Relaxed structures from a DFT study of Mn on Mo's site beside a vacancy of Se in free-standing monolayer 2H-MoSe2

They can include metastable forms and reference structures, such as a clean host or a free molecule. Learned potentials proposed many of the starting structures, and made any amorphous part.

A slab (MnMo35Se71, charge +1, net moment 6 μB), relaxed in r2SCAN+rVV10:
107
Lattice="19.822 0 0 -9.911 17.1663 0 0 0 19" pbc="T T F"
Se 3.334 1.925 7.838
Se -1.669 4.791 7.847
Se 1.66 4.817 7.817
Se -6.577 13.31 7.85
Se 6.572 13.307 7.849
Se 9.911 13.311 7.835
Se 8.151 16.142 7.762
Se -8.165 16.153 7.769
Se -4.901 16.196 7.839
Se 4.896 16.196 7.838
Se 6.624 1.918 7.881
Se 9.913 1.914 7.89
Se 13.205 1.922 7.885
Se 16.502 1.924 7.851
Se 4.96 4.788 7.888
Se 8.263 4.773 7.895
Se 11.563 4.774 7.899
Se 14.865 4.784 7.899
Se -3.308 7.63 7.901
Se -0.004 7.631 7.903
Se 3.308 7.643 7.887
Se 6.609 7.629 7.891
Se 9.912 7.624 7.893
Se 13.215 7.627 7.898
Se -4.947 10.476 7.89
Se -1.651 10.487 7.893
Se 1.647 10.49 7.89
Se 4.946 10.48 7.884
Se 8.252 10.472 7.88
Se 11.57 10.471 7.882
Se -3.291 13.34 7.884
Se -0.001 13.348 7.888
Se 3.289 13.342 7.882
Se -1.638 16.213 7.884
Se 1.639 16.215 7.885
Se 0.01 1.76 8.196
Mn 9.899 16.699 9.289
Mo 3.384 0.007 9.479
Mo 6.613 0.001 9.533
Mo 9.911 0.007 9.548
Mo 13.21 0.002 9.535
Mo 16.438 0 9.476
Mo 4.961 2.869 9.53
Mo 8.264 2.863 9.549
Mo 14.865 2.868 9.542
Mo -1.696 2.974 9.508
Mo 1.734 3.007 9.494
Mo 0.001 5.691 9.539
Mo 3.292 5.735 9.543
Mo 1.657 8.585 9.55
Mo 8.259 8.58 9.549
Mo -6.601 11.435 9.539
Mo -3.303 11.439 9.549
Mo 3.302 11.44 9.546
Mo 6.599 11.434 9.537
Mo 9.91 11.436 9.525
Mo -8.24 14.271 9.477
Mo -4.957 14.305 9.522
Mo -1.648 14.307 9.544
Mo 1.648 14.306 9.544
Mo 4.954 14.306 9.522
Mo 8.235 14.269 9.475
Mo 11.561 2.863 9.552
Mo -3.293 5.723 9.564
Mo 6.608 5.727 9.551
Mo 9.911 5.724 9.556
Mo 13.215 5.726 9.56
Mo -1.658 8.585 9.556
Mo 4.957 8.585 9.55
Mo 11.562 8.579 9.552
Mo 14.864 8.581 9.558
Mo -0.001 11.444 9.551
Se 9.91 13.367 11.15
Se -8.311 16.289 11.051
Se 8.297 16.28 11.055
Se 3.269 1.896 11.16
Se 6.602 1.91 11.196
Se 9.91 1.909 11.212
Se 13.218 1.908 11.201
Se 16.56 1.899 11.159
Se -1.627 4.764 11.238
Se 1.642 4.772 11.235
Se 4.95 4.771 11.195
Se 8.257 4.769 11.211
Se 11.56 4.768 11.215
Se 14.867 4.767 11.211
Se -3.305 7.633 11.218
Se 0.002 7.618 11.196
Se 3.305 7.634 11.208
Se 6.609 7.632 11.211
Se 9.909 7.631 11.213
Se 13.21 7.632 11.218
Se -4.957 10.494 11.21
Se -1.652 10.493 11.213
Se 1.652 10.492 11.209
Se 4.955 10.492 11.207
Se 8.261 10.494 11.196
Se 11.558 10.495 11.198
Se -6.618 13.362 11.18
Se -3.311 13.356 11.194
Se 0 13.354 11.206
Se 3.309 13.355 11.194
Se 6.614 13.358 11.179
Se -4.954 16.208 11.186
Se -1.653 16.216 11.201
Se 1.653 16.216 11.201
Se 4.952 16.209 11.186

A slab (MnMo35Se71, charge +1, net moment 4 μB), relaxed in HSE06:
107
Lattice="19.6876 0 0 -9.8438 17.05 0 0 0 19" pbc="T T F"
Se 3.322 1.913 7.839
Se 16.37 1.893 7.845
Se -1.671 4.793 7.825
Se 1.666 4.773 7.844
Se -8.114 16.023 7.777
Se 8.118 16.038 7.811
Se 4.863 16.076 7.849
Se 6.579 1.904 7.89
Se 9.841 1.902 7.902
Se 13.108 1.909 7.889
Se 8.205 4.745 7.912
Se 11.479 4.745 7.913
Se 4.932 4.752 7.905
Se 14.755 4.756 7.899
Se -3.289 7.589 7.914
Se 0.002 7.585 7.909
Se 3.289 7.59 7.905
Se 6.565 7.581 7.914
Se 9.842 7.577 7.918
Se 13.122 7.582 7.915
Se -4.914 10.408 7.913
Se -1.638 10.417 7.91
Se 1.639 10.418 7.909
Se 4.916 10.407 7.91
Se 8.199 10.405 7.908
Se 11.489 10.404 7.908
Se -6.523 13.217 7.874
Se -3.266 13.25 7.902
Se 3.267 13.247 7.901
Se 6.531 13.219 7.873
Se 9.849 13.231 7.878
Se 0 13.255 7.905
Se -4.882 16.089 7.864
Se -1.63 16.101 7.896
Se 1.626 16.102 7.896
Se -0.002 1.8 8.103
Mo -1.679 2.97 9.449
Mn 9.894 16.667 9.359
Mo 3.325 0.021 9.483
Mo 6.57 0.003 9.537
Mo 13.123 0.002 9.535
Mo 4.93 2.844 9.534
Mo 1.694 2.917 9.461
Mo 14.76 2.855 9.531
Mo -0.003 5.656 9.533
Mo 9.845 11.359 9.549
Mo -8.158 14.176 9.505
Mo -4.917 14.203 9.537
Mo 4.918 14.208 9.535
Mo 8.168 14.173 9.506
Mo 6.482 17.038 9.481
Mo 9.842 0.006 9.552
Mo 8.204 2.845 9.556
Mo 11.481 2.843 9.555
Mo -3.275 5.683 9.556
Mo 3.27 5.694 9.552
Mo 6.565 5.69 9.564
Mo 9.842 5.685 9.568
Mo 13.125 5.69 9.564
Mo -1.642 8.524 9.561
Mo 1.648 8.524 9.559
Mo 4.922 8.522 9.567
Mo 8.202 8.524 9.568
Mo 11.484 8.523 9.569
Mo 14.762 8.523 9.569
Mo -6.556 11.358 9.558
Mo -3.276 11.363 9.562
Mo 0.001 11.365 9.562
Mo 3.28 11.362 9.561
Mo 6.556 11.359 9.557
Mo -1.636 14.21 9.554
Mo 1.638 14.209 9.552
Se 16.46 1.898 11.13
Se -8.221 16.145 11.108
Se 8.217 16.168 11.078
Se 3.236 1.91 11.156
Se 6.556 1.894 11.196
Se 9.842 1.896 11.208
Se 13.133 1.897 11.191
Se -1.619 4.721 11.21
Se 1.626 4.709 11.194
Se 4.915 4.731 11.194
Se 8.2 4.734 11.215
Se 11.484 4.734 11.213
Se 14.769 4.732 11.201
Se -3.279 7.573 11.213
Se 0.004 7.555 11.194
Se 3.279 7.573 11.215
Se 6.562 7.577 11.221
Se 9.842 7.577 11.221
Se 13.123 7.577 11.223
Se -4.919 10.42 11.216
Se -1.637 10.417 11.216
Se 1.64 10.416 11.213
Se 4.92 10.418 11.215
Se 8.205 10.424 11.211
Se 11.482 10.423 11.212
Se -6.553 13.264 11.197
Se -3.281 13.268 11.202
Se 0.001 13.265 11.208
Se 3.283 13.265 11.2
Se 6.559 13.266 11.196
Se 9.85 13.283 11.163
Se -4.93 16.115 11.175
Se -1.644 16.109 11.2
Se 1.642 16.11 11.197
Se 4.911 16.104 11.185

A slab (MnMo35Se71, charge +1, net moment 6 μB), relaxed in HSE06:
107
Lattice="19.6876 0 0 -9.8438 17.05 0 0 0 19" pbc="T T F"
Se 3.351 1.899 7.832
Se 16.371 1.89 7.846
Se -1.674 4.789 7.846
Se 1.649 4.827 7.803
Se -8.105 16.049 7.803
Se 8.064 16.013 7.774
Se 4.841 16.07 7.842
Se 6.599 1.897 7.891
Se 9.85 1.899 7.904
Se 13.11 1.908 7.891
Se 8.213 4.742 7.909
Se 11.484 4.744 7.915
Se 4.936 4.758 7.896
Se 14.758 4.756 7.906
Se -3.291 7.587 7.921
Se -0.008 7.59 7.917
Se 3.288 7.606 7.895
Se 6.568 7.581 7.906
Se 9.847 7.575 7.914
Se 13.124 7.58 7.919
Se -4.914 10.406 7.917
Se -1.642 10.416 7.916
Se 1.631 10.42 7.908
Se 4.91 10.408 7.901
Se 8.198 10.402 7.9
Se 11.492 10.402 7.906
Se -6.524 13.22 7.873
Se -3.265 13.245 7.908
Se 3.257 13.243 7.896
Se 6.515 13.206 7.863
Se 9.847 13.229 7.865
Se -0.004 13.253 7.908
Se -4.858 16.078 7.859
Se -1.623 16.098 7.901
Se 1.621 16.099 7.897
Se 0.018 1.816 8.143
Mn 9.811 16.624 9.332
Mo 3.378 0.003 9.496
Mo 13.115 -0.002 9.536
Mo 4.949 2.844 9.526
Mo 14.761 2.85 9.536
Mo -1.69 2.953 9.461
Mo 1.781 2.997 9.45
Mo -0.004 5.664 9.538
Mo 3.273 5.71 9.533
Mo 6.551 11.353 9.548
Mo 9.842 11.36 9.541
Mo -8.166 14.174 9.5
Mo -4.916 14.205 9.54
Mo 4.908 14.202 9.529
Mo 8.155 14.162 9.489
Mo -3.264 17.048 9.544
Mo 6.463 17.028 9.471
Mo 9.846 0.005 9.557
Mo 8.216 2.843 9.557
Mo 11.485 2.842 9.558
Mo -3.279 5.685 9.567
Mo 6.569 5.691 9.555
Mo 9.846 5.686 9.567
Mo 13.125 5.688 9.569
Mo -1.647 8.528 9.57
Mo 1.646 8.529 9.558
Mo 4.924 8.527 9.558
Mo 8.204 8.524 9.561
Mo 11.484 8.523 9.568
Mo 14.76 8.523 9.576
Mo -6.557 11.36 9.558
Mo -3.279 11.361 9.568
Mo -0.002 11.365 9.566
Mo 3.276 11.36 9.557
Mo -1.635 14.208 9.56
Mo 1.634 14.207 9.554
Se 16.45 1.883 11.136
Se 8.187 16.144 11.075
Se -8.239 16.174 11.071
Se 3.266 1.894 11.153
Se 6.567 1.898 11.197
Se 9.849 1.896 11.213
Se 13.133 1.893 11.194
Se -1.619 4.716 11.213
Se 1.642 4.735 11.21
Se 4.916 4.739 11.182
Se 8.202 4.737 11.212
Se 11.484 4.734 11.216
Se 14.767 4.728 11.207
Se -3.283 7.575 11.224
Se 0.003 7.562 11.198
Se 3.284 7.579 11.207
Se 6.563 7.578 11.213
Se 9.841 7.578 11.219
Se 13.119 7.578 11.226
Se -4.924 10.422 11.221
Se -1.639 10.419 11.224
Se 1.64 10.416 11.215
Se 4.918 10.417 11.21
Se 8.203 10.423 11.203
Se 11.478 10.426 11.208
Se -6.563 13.269 11.196
Se -3.283 13.265 11.207
Se 0.001 13.262 11.214
Se 3.28 13.26 11.199
Se 6.552 13.258 11.186
Se 9.839 13.282 11.153
Se -4.906 16.098 11.197
Se -1.635 16.106 11.208
Se 1.641 16.106 11.202
Se 4.901 16.094 11.182

A slab (MnMo35Se71, charge +1, net moment 2 μB), relaxed in HSE06:
107
Lattice="19.6876 0 0 -9.8438 17.05 0 0 0 19" pbc="T T F"
Se 3.315 1.918 7.827
Se 16.384 1.921 7.839
Se -1.674 4.765 7.824
Se 1.67 4.774 7.815
Se -8.142 16.032 7.786
Se 8.135 16.032 7.785
Se 6.578 1.905 7.881
Se 9.845 1.902 7.9
Se 13.113 1.908 7.885
Se 4.935 4.75 7.894
Se 8.208 4.742 7.906
Se 11.482 4.743 7.909
Se 14.754 4.749 7.898
Se -3.291 7.582 7.897
Se 0 7.581 7.889
Se 3.291 7.587 7.89
Se 6.567 7.578 7.903
Se 9.844 7.574 7.912
Se 13.121 7.577 7.907
Se -4.917 10.406 7.901
Se -1.64 10.417 7.893
Se 1.639 10.419 7.891
Se 4.917 10.407 7.897
Se 8.2 10.402 7.896
Se 11.489 10.402 7.898
Se -6.529 13.221 7.862
Se 6.529 13.22 7.859
Se 9.845 13.229 7.87
Se -3.27 13.252 7.889
Se 0 13.258 7.892
Se 3.269 13.252 7.886
Se -4.893 16.094 7.856
Se -1.632 16.104 7.887
Se 1.632 16.105 7.888
Se 4.888 16.092 7.855
Se 0.006 1.808 8.057
Mo -1.654 2.93 9.449
Mo 1.677 2.93 9.438
Mn 9.845 16.729 9.357
Mo 3.303 0.023 9.472
Mo 6.565 0.006 9.528
Mo 9.844 0.003 9.545
Mo 13.125 0.007 9.529
Mo 16.382 0.013 9.47
Mo 4.925 2.843 9.523
Mo 14.765 2.847 9.531
Mo 0.001 5.643 9.507
Mo -3.27 5.682 9.546
Mo 3.267 5.689 9.536
Mo -1.645 8.52 9.542
Mo 1.647 8.522 9.539
Mo -6.559 11.36 9.546
Mo -3.278 11.363 9.547
Mo 0 11.363 9.544
Mo 3.278 11.364 9.544
Mo 6.558 11.36 9.543
Mo 9.844 11.356 9.538
Mo -8.163 14.178 9.496
Mo -4.922 14.205 9.525
Mo -1.639 14.211 9.541
Mo 1.64 14.211 9.54
Mo 4.922 14.205 9.523
Mo 8.163 14.177 9.494
Mo 8.202 2.844 9.551
Mo 11.487 2.844 9.553
Mo 6.564 5.689 9.554
Mo 9.844 5.683 9.563
Mo 13.125 5.688 9.559
Mo 4.922 8.52 9.553
Mo 8.201 8.523 9.559
Mo 11.486 8.522 9.56
Mo 14.765 8.519 9.557
Se 3.214 1.915 11.137
Se 16.476 1.906 11.132
Se 9.844 13.28 11.149
Se 8.229 16.149 11.089
Se -8.237 16.153 11.09
Se 6.55 1.893 11.189
Se 9.843 1.894 11.201
Se 13.137 1.892 11.192
Se -1.607 4.711 11.183
Se 1.615 4.708 11.179
Se 4.911 4.73 11.184
Se 8.199 4.734 11.209
Se 11.486 4.733 11.211
Se 14.773 4.73 11.195
Se 0.002 7.547 11.169
Se -3.274 7.572 11.201
Se 3.275 7.571 11.197
Se 6.56 7.577 11.211
Se 9.843 7.578 11.213
Se 13.126 7.578 11.215
Se -4.918 10.42 11.202
Se -1.637 10.414 11.197
Se 1.639 10.414 11.195
Se 4.918 10.419 11.199
Se 8.203 10.424 11.201
Se 11.483 10.424 11.202
Se -6.557 13.267 11.187
Se -3.284 13.268 11.188
Se 0.001 13.263 11.192
Se 3.285 13.266 11.187
Se 6.557 13.265 11.185
Se -4.942 16.118 11.16
Se -1.647 16.107 11.19
Se 1.647 16.107 11.189
Se 4.938 16.114 11.16

A slab (MnMo35Se71, net moment 3 μB), relaxed in HSE06:
107
Lattice="19.6876 0 0 -9.8438 17.05 0 0 0 19" pbc="T T F"
Se 3.325 1.909 7.815
Se 16.361 1.909 7.819
Se -1.664 4.771 7.832
Se 1.664 4.773 7.83
Se -8.133 16.035 7.792
Se 8.132 16.035 7.792
Se 6.581 1.902 7.876
Se 9.844 1.9 7.893
Se 13.107 1.903 7.879
Se 8.207 4.745 7.901
Se 11.481 4.745 7.902
Se 4.932 4.753 7.891
Se 14.755 4.752 7.893
Se -3.286 7.587 7.896
Se 0 7.582 7.896
Se 3.286 7.588 7.895
Se 6.565 7.583 7.904
Se 9.844 7.581 7.91
Se 13.123 7.583 7.904
Se -4.914 10.408 7.903
Se -1.638 10.416 7.898
Se 1.638 10.416 7.898
Se 4.914 10.409 7.903
Se 8.2 10.412 7.899
Se 11.488 10.412 7.899
Se -6.521 13.222 7.86
Se -3.265 13.248 7.889
Se 3.265 13.248 7.89
Se 6.522 13.222 7.861
Se 0 13.253 7.894
Se 9.844 13.251 7.882
Se -4.882 16.086 7.851
Se -1.628 16.099 7.883
Se 1.629 16.099 7.884
Se 4.882 16.087 7.852
Se -0.001 1.796 8.056
Mo 1.694 2.903 9.433
Mo 17.994 2.902 9.436
Mn 9.843 16.709 9.362
Mo 3.331 0.023 9.469
Mo 6.572 0 9.523
Mo 9.844 0.001 9.54
Mo 13.116 0 9.525
Mo 16.356 0.023 9.472
Mo 4.929 2.843 9.516
Mo 8.204 2.844 9.543
Mo 11.483 2.844 9.544
Mo 14.758 2.844 9.519
Mo -3.271 5.689 9.539
Mo 0 5.659 9.521
Mo 3.27 5.69 9.537
Mo 6.565 5.69 9.55
Mo -1.643 8.523 9.548
Mo 1.644 8.523 9.547
Mo -6.555 11.363 9.546
Mo -3.275 11.362 9.549
Mo 0 11.362 9.55
Mo 3.274 11.362 9.549
Mo 6.555 11.363 9.547
Mo 9.844 11.365 9.539
Mo -8.14 14.185 9.498
Mo -4.914 14.201 9.525
Mo -1.636 14.208 9.541
Mo 1.636 14.208 9.541
Mo 4.914 14.201 9.526
Mo 8.14 14.185 9.499
Mo 9.844 5.685 9.556
Mo 13.122 5.69 9.551
Mo -4.92 8.521 9.556
Mo 4.921 8.521 9.555
Mo 8.201 8.529 9.557
Mo 11.487 8.528 9.557
Se 3.234 1.91 11.137
Se 16.452 1.91 11.14
Se 9.844 13.3 11.143
Se -8.223 16.157 11.084
Se 8.224 16.158 11.086
Se 6.554 1.892 11.179
Se 9.843 1.894 11.193
Se 13.133 1.892 11.181
Se -1.62 4.698 11.174
Se 1.621 4.698 11.173
Se 4.914 4.728 11.179
Se 8.2 4.734 11.201
Se 11.486 4.734 11.202
Se 14.773 4.729 11.181
Se -3.275 7.569 11.201
Se 0 7.553 11.181
Se 3.276 7.568 11.201
Se 6.561 7.578 11.208
Se 9.844 7.58 11.207
Se 13.126 7.578 11.208
Se -4.917 10.419 11.201
Se -1.638 10.414 11.202
Se 1.638 10.414 11.202
Se 4.917 10.419 11.201
Se 8.205 10.43 11.2
Se 11.483 10.43 11.2
Se -6.547 13.267 11.191
Se -3.28 13.266 11.189
Se 0 13.263 11.195
Se 3.279 13.266 11.19
Se 6.547 13.267 11.191
Se -4.929 16.115 11.16
Se -1.644 16.107 11.187
Se 1.643 16.107 11.187
Se 4.928 16.114 11.162

A slab (MnMo35Se71, net moment 5 μB), relaxed in HSE06:
107
Lattice="19.6876 0 0 -9.8438 17.05 0 0 0 19" pbc="T T F"
Se 3.328 1.897 7.833
Se 16.33 1.896 7.827
Se -1.652 4.833 7.802
Se -8.085 16.008 7.773
Se 8.135 16.063 7.836
Se 6.58 1.898 7.895
Se 9.835 1.896 7.912
Se 13.086 1.895 7.895
Se 4.928 4.749 7.913
Se 8.201 4.742 7.919
Se 11.471 4.741 7.915
Se 1.661 4.772 7.858
Se 14.748 4.758 7.899
Se -3.289 7.608 7.901
Se 0.008 7.591 7.917
Se 3.287 7.588 7.916
Se 6.561 7.581 7.924
Se 9.838 7.578 7.924
Se 13.118 7.584 7.914
Se -4.91 10.411 7.913
Se -1.631 10.421 7.914
Se 1.643 10.419 7.92
Se 4.916 10.41 7.924
Se 8.197 10.411 7.916
Se 11.488 10.408 7.911
Se -6.511 13.21 7.874
Se -3.256 13.245 7.904
Se 3.268 13.247 7.914
Se 6.53 13.229 7.883
Se 9.846 13.242 7.888
Se 0.005 13.253 7.915
Se -4.864 16.078 7.866
Se -1.624 16.095 7.903
Se 1.624 16.096 7.907
Se 4.864 16.077 7.865
Se -0.023 1.803 8.12
Mo 17.906 2.985 9.434
Mn 9.934 16.671 9.358
Mo 3.344 0.003 9.483
Mo 16.313 0.006 9.501
Mo 4.929 2.832 9.537
Mo 14.738 2.843 9.527
Mo 1.712 2.888 9.453
Mo -3.277 5.708 9.534
Mo -0.006 5.669 9.537
Mo -8.139 14.172 9.504
Mo -4.904 14.194 9.54
Mo 4.916 14.206 9.548
Mo 8.162 14.185 9.516
Mo -3.265 17.046 9.543
Mo 3.265 17.047 9.548
Mo 9.841 -0.001 9.562
Mo 8.2 2.842 9.563
Mo 11.472 2.842 9.561
Mo 3.27 5.692 9.559
Mo 6.563 5.687 9.57
Mo 9.839 5.684 9.571
Mo 13.116 5.691 9.559
Mo -4.924 8.527 9.565
Mo -1.644 8.531 9.561
Mo 1.649 8.528 9.57
Mo 4.922 8.522 9.577
Mo 8.2 8.527 9.574
Mo 11.483 8.526 9.569
Mo -6.551 11.356 9.559
Mo -3.271 11.362 9.565
Mo 0.004 11.364 9.571
Mo 3.279 11.363 9.573
Mo 6.557 11.366 9.566
Mo 9.847 11.363 9.552
Mo -1.632 14.206 9.562
Mo 1.637 14.208 9.565
Se -8.195 16.13 11.109
Se 8.249 16.192 11.074
Se 3.24 1.894 11.161
Se 6.553 1.888 11.2
Se 9.837 1.894 11.215
Se 13.122 1.897 11.2
Se 16.428 1.897 11.152
Se -1.64 4.727 11.199
Se 1.618 4.692 11.186
Se 4.911 4.723 11.197
Se 8.198 4.733 11.22
Se 11.483 4.736 11.215
Se 14.772 4.737 11.183
Se -3.281 7.576 11.209
Se 0 7.56 11.198
Se 3.277 7.569 11.224
Se 6.562 7.575 11.227
Se 9.843 7.579 11.222
Se 13.124 7.577 11.218
Se -4.916 10.417 11.216
Se -1.637 10.415 11.22
Se 1.641 10.417 11.225
Se 4.922 10.42 11.224
Se 8.208 10.429 11.215
Se 11.484 10.426 11.212
Se -6.544 13.259 11.199
Se -3.276 13.261 11.208
Se 0.002 13.261 11.218
Se 3.283 13.265 11.212
Se 6.562 13.275 11.207
Se 9.854 13.292 11.159
Se -4.918 16.104 11.178
Se -1.642 16.103 11.21
Se 1.637 16.106 11.212
Se 4.91 16.101 11.2

A slab (MnMo35Se71, net moment 1 μB), relaxed in HSE06:
107
Lattice="19.6876 0 0 -9.8438 17.05 0 0 0 19" pbc="T T F"
Se 3.312 1.906 7.818
Se 16.389 1.896 7.82
Se -1.648 4.784 7.795
Se 1.664 4.765 7.815
Se 8.147 16.047 7.801
Se -8.173 16.06 7.809
Se 0.009 1.836 7.912
Se 6.576 1.899 7.879
Se 9.845 1.897 7.899
Se 13.115 1.895 7.882
Se 4.932 4.746 7.887
Se 8.208 4.738 7.902
Se 11.484 4.736 7.902
Se 14.763 4.741 7.885
Se -3.286 7.589 7.885
Se 0.004 7.592 7.881
Se 3.287 7.583 7.889
Se 6.565 7.577 7.902
Se 9.846 7.574 7.908
Se 13.125 7.576 7.9
Se -4.919 10.414 7.9
Se -1.64 10.423 7.892
Se 1.639 10.421 7.893
Se 4.916 10.407 7.9
Se 8.2 10.406 7.897
Se 11.489 10.408 7.897
Se -6.537 13.236 7.866
Se 6.528 13.225 7.863
Se 9.845 13.241 7.873
Se -3.273 13.255 7.891
Se -0.002 13.259 7.896
Se 3.266 13.25 7.89
Se -4.898 16.092 7.856
Se -1.633 16.101 7.889
Se 1.631 16.1 7.891
Se 4.89 16.086 7.863
Mo -1.647 2.917 9.412
Mo 1.648 2.895 9.415
Mn 9.819 16.849 9.367
Mo 3.307 0.025 9.474
Mo 6.563 0.001 9.528
Mo 9.843 0 9.545
Mo 13.123 0 9.532
Mo 4.922 2.842 9.515
Mo 8.202 2.84 9.547
Mo 11.49 2.839 9.547
Mo 14.775 2.834 9.514
Mo -3.263 5.681 9.518
Mo 0.002 5.662 9.497
Mo 3.266 5.68 9.528
Mo 6.563 5.685 9.549
Mo 13.131 5.681 9.546
Mo -4.92 8.52 9.549
Mo -1.642 8.525 9.535
Mo 1.645 8.525 9.538
Mo -6.561 11.367 9.545
Mo -3.279 11.366 9.547
Mo -0.001 11.364 9.546
Mo 3.276 11.363 9.547
Mo 6.558 11.36 9.544
Mo 9.844 11.361 9.538
Mo -8.171 14.195 9.5
Mo -4.924 14.208 9.528
Mo -1.641 14.21 9.544
Mo 1.637 14.208 9.544
Mo 4.915 14.199 9.528
Mo 8.163 14.181 9.498
Mo 6.541 17.046 9.485
Mo 9.847 5.68 9.556
Mo 4.92 8.517 9.551
Mo 8.202 8.522 9.555
Mo 11.489 8.522 9.555
Se 3.206 1.92 11.125
Se 16.497 1.898 11.119
Se 8.235 16.146 11.093
Se -8.261 16.183 11.079
Se 6.545 1.892 11.182
Se 9.845 1.893 11.197
Se 13.149 1.893 11.184
Se -1.596 4.693 11.159
Se 1.599 4.688 11.157
Se 4.907 4.725 11.177
Se 8.2 4.731 11.201
Se 11.494 4.731 11.201
Se 14.791 4.722 11.173
Se -3.27 7.56 11.186
Se 0.001 7.551 11.165
Se 3.271 7.56 11.192
Se 6.56 7.573 11.205
Se 9.846 7.575 11.205
Se 13.132 7.571 11.203
Se -4.92 10.418 11.197
Se -1.64 10.412 11.195
Se 1.637 10.412 11.196
Se 4.918 10.415 11.198
Se 8.205 10.424 11.197
Se 11.484 10.424 11.197
Se -6.564 13.277 11.187
Se -3.287 13.267 11.189
Se -0.003 13.261 11.195
Se 3.281 13.262 11.191
Se 6.556 13.265 11.186
Se 9.843 13.287 11.15
Se -4.944 16.119 11.164
Se -1.649 16.107 11.19
Se 1.644 16.105 11.192
Se 4.933 16.105 11.168

A slab (MnMo35Se71, charge -1, net moment 2 μB), relaxed in r2SCAN+rVV10:
107
Lattice="19.822 0 0 -9.911 17.1663 0 0 0 19" pbc="T T F"
Se 3.316 1.929 7.812
Se 16.504 1.929 7.815
Se -1.658 4.754 7.824
Se 1.656 4.755 7.823
Se -8.226 16.18 7.792
Se -4.932 16.207 7.842
Se 4.932 16.208 7.845
Se 8.226 16.181 7.793
Se -0.001 1.758 7.904
Se 6.612 1.916 7.873
Se 9.911 1.913 7.89
Se 13.209 1.916 7.875
Se 4.958 4.777 7.878
Se 8.259 4.774 7.895
Se 11.563 4.774 7.897
Se 14.863 4.777 7.88
Se -3.303 7.622 7.882
Se -0.001 7.628 7.869
Se 3.302 7.622 7.881
Se 6.606 7.632 7.894
Se 9.911 7.632 7.9
Se 13.215 7.632 7.895
Se -4.95 10.481 7.889
Se -1.651 10.486 7.881
Se 1.65 10.486 7.881
Se 4.95 10.482 7.889
Se 8.256 10.491 7.888
Se 11.565 10.49 7.889
Se -6.582 13.332 7.853
Se -3.293 13.344 7.876
Se 0 13.348 7.881
Se 3.293 13.345 7.877
Se 6.581 13.333 7.854
Se 9.91 13.354 7.863
Se -1.644 16.213 7.875
Se 1.644 16.213 7.877
Mn 9.911 16.944 9.337
Mo -1.619 2.857 9.431
Mo 1.618 2.857 9.43
Mo 3.331 0.041 9.465
Mo 6.607 -0.001 9.521
Mo 9.91 0 9.539
Mo 13.214 -0.001 9.524
Mo 16.49 0.041 9.467
Mo 4.943 2.864 9.515
Mo 8.254 2.862 9.544
Mo 11.567 2.861 9.546
Mo 14.878 2.865 9.518
Mo -3.283 5.704 9.527
Mo 0 5.692 9.497
Mo 3.282 5.704 9.525
Mo 6.602 5.725 9.547
Mo 13.219 5.725 9.549
Mo -4.948 8.576 9.547
Mo -1.65 8.575 9.533
Mo 1.649 8.575 9.533
Mo 4.947 8.576 9.546
Mo -6.602 11.45 9.539
Mo -3.298 11.442 9.539
Mo 0 11.44 9.538
Mo 3.298 11.442 9.54
Mo 6.602 11.45 9.539
Mo 9.91 11.456 9.534
Mo -8.223 14.312 9.49
Mo -4.953 14.306 9.518
Mo -1.65 14.306 9.534
Mo 1.649 14.306 9.536
Mo 4.952 14.306 9.52
Mo 8.223 14.313 9.491
Mo 9.91 5.724 9.555
Mo 8.256 8.589 9.552
Mo 11.566 8.589 9.552
Se 3.217 1.919 11.136
Se 16.604 1.919 11.138
Se -8.323 16.314 11.055
Se 8.325 16.314 11.056
Se 6.583 1.904 11.184
Se 9.91 1.906 11.199
Se 13.238 1.904 11.186
Se -1.596 4.688 11.161
Se 1.596 4.687 11.16
Se 4.933 4.757 11.185
Se 8.251 4.766 11.205
Se 11.569 4.766 11.206
Se 14.888 4.757 11.187
Se -3.286 7.604 11.193
Se 0 7.592 11.171
Se 3.286 7.603 11.192
Se 6.6 7.63 11.206
Se 9.91 7.635 11.208
Se 13.221 7.631 11.207
Se -4.951 10.492 11.197
Se -1.649 10.481 11.194
Se 1.648 10.48 11.194
Se 4.95 10.491 11.197
Se 8.26 10.51 11.198
Se 11.561 10.51 11.198
Se -6.609 13.378 11.182
Se -3.308 13.358 11.187
Se -0.001 13.351 11.193
Se 3.307 13.358 11.188
Se 6.609 13.377 11.183
Se 9.911 13.406 11.15
Se -4.981 16.231 11.16
Se -1.66 16.216 11.189
Se 1.659 16.216 11.19
Se 4.98 16.23 11.162
